Relaxed structures: Zn0.1875Cd0.8125Se/Zn0.3125Cd0.1875Mg0.5S0.4375Se0.5625 on InP(001)

Each layer is strained to the substrate's lattice, and an alloy is one quasirandom cell.

Bulk Zn0.3125Cd0.1875Mg0.5S0.4375Se0.5625, strained in its (001) plane (3 Cd, 8 Mg, 7 S, 9 Se and 5 Zn atoms), relaxed in r2SCAN+rVV10:
32
Lattice="8.3226 0 0 0 8.3226 0 0 0 11.1329" pbc="T T T"
Cd 8.318 4.127 0.613
Mg 0.063 0.007 0.694
Mg 4.162 4.213 0.691
Mg 4.09 8.273 0.763
Se 6.259 8.221 2.119
Se 2.09 4.234 2.215
Se 6.23 4.272 2.201
S 2.057 8.276 2.154
Mg 2.021 2.013 3.536
Zn 2.012 6.341 3.517
Cd 6.28 2.058 3.62
Zn 6.321 6.279 3.614
S 0.028 6.392 4.839
Se 4.138 6.209 4.862
S 0.073 1.946 5
Se 4.082 2.108 5.04
Cd 0.044 4.215 6.191
Zn 4.095 4.203 6.3
Zn 0.023 8.288 6.276
Mg 4.162 8.268 6.381
S 2.158 4.16 7.623
S 2.001 8.32 7.578
S 6.339 8.26 7.576
Se 6.161 4.207 7.656
Mg 2.026 2.073 8.93
Mg 2.081 6.248 8.869
Zn 6.251 6.326 8.915
Mg 6.299 1.969 8.995
Se 4.204 6.282 10.307
Se 8.286 6.301 10.275
S 0.022 1.99 10.356
Se 4.143 2.052 10.42

A superlattice of the two layers (25 Cd, 12 Mg, 10 S, 38 Se and 11 Zn atoms), relaxed in r2SCAN:
96
Lattice="8.3226 0 0 0 8.3226 0 0 0 35.382" pbc="T T T"
Cd 0.035 4.206 0.662
Zn 0.03 8.29 0.705
Cd 4.144 4.245 0.835
Cd 4.163 8.273 0.921
Se 6.43 8.303 2.246
Se 6.309 4.183 2.313
Se 1.917 8.289 2.283
Se 2.026 4.189 2.372
Cd 1.982 2.052 3.893
Cd 6.346 2.063 3.868
Cd 6.353 6.264 3.913
Cd 1.976 6.268 3.961
Se 4.171 2.074 5.35
Se 4.177 6.249 5.384
Se 8.316 2.083 5.637
Se 8.31 6.243 5.68
Cd 4.161 0.011 6.966
Zn 8.314 0.015 6.992
Cd 4.161 4.151 6.968
Zn 8.315 4.15 7.002
Se 1.97 0.003 8.427
Se 6.345 0.003 8.432
Se 1.965 4.162 8.448
Se 6.35 4.161 8.454
Cd 1.999 2.07 10.049
Cd 6.312 2.069 10.049
Cd 1.997 6.256 10.052
Cd 6.316 6.256 10.052
Se 4.158 2.093 11.542
Se 4.158 6.228 11.55
Se 8.315 1.982 11.755
Se 8.315 6.351 11.77
Cd 4.158 0.004 13.132
Zn 8.308 0.016 13.215
Cd 4.171 4.155 13.166
Cd 8.303 4.159 13.237
Se 1.99 0.023 14.635
Se 6.315 0.018 14.655
Se 2.102 4.135 14.778
Se 6.211 4.144 14.823
Cd 2.093 2.034 16.349
Cd 2.084 6.283 16.268
Cd 6.223 6.299 16.322
Cd 6.215 2.022 16.38
Se 0.016 6.32 17.87
Se 4.129 6.269 17.922
Se 0.006 1.978 17.953
Se 4.139 2.058 18.022
Cd 0.015 4.18 19.384
Mg 4.13 4.205 19.419
Mg 0.071 8.269 19.495
Mg 4.069 8.279 19.476
Se 6.229 8.202 20.841
Se 6.206 4.282 20.914
S 2.073 8.26 20.91
Se 2.1 4.216 20.985
Mg 2.022 1.985 22.284
Cd 6.27 2.058 22.319
Zn 2.028 6.327 22.275
Zn 6.289 6.272 22.347
Se 4.137 6.214 23.621
S 0.014 6.383 23.557
S 0.057 1.937 23.71
Se 4.088 2.106 23.764
Cd 0.037 4.204 24.909
Zn 4.09 4.196 25.032
Zn 0.013 8.282 24.988
Mg 4.174 8.284 25.115
S 2.151 4.151 26.34
S 2.004 8.315 26.277
S 6.339 8.27 26.303
Se 6.158 4.21 26.376
Mg 2.04 2.056 27.621
Mg 2.094 6.249 27.562
Zn 6.246 6.329 27.636
Mg 6.3 1.986 27.707
S 0.035 2.002 29.025
Se 4.196 6.287 29.017
Se 8.301 6.302 28.953
Se 4.143 2.054 29.112
Cd 0.011 4.131 30.42
Mg 0.083 0.023 30.464
Mg 4.167 4.207 30.511
Mg 4.088 8.292 30.589
Se 6.291 8.235 31.877
S 2.04 8.272 31.94
Se 2.096 4.22 32.028
Se 6.243 4.27 32.001
Mg 2.003 1.985 33.327
Zn 1.997 6.34 33.307
Cd 6.313 2.044 33.408
Zn 6.365 6.306 33.37
Se 4.166 6.293 34.569
S 0.033 6.381 34.662
S 0.086 1.949 34.823
Se 4.082 2.068 34.764
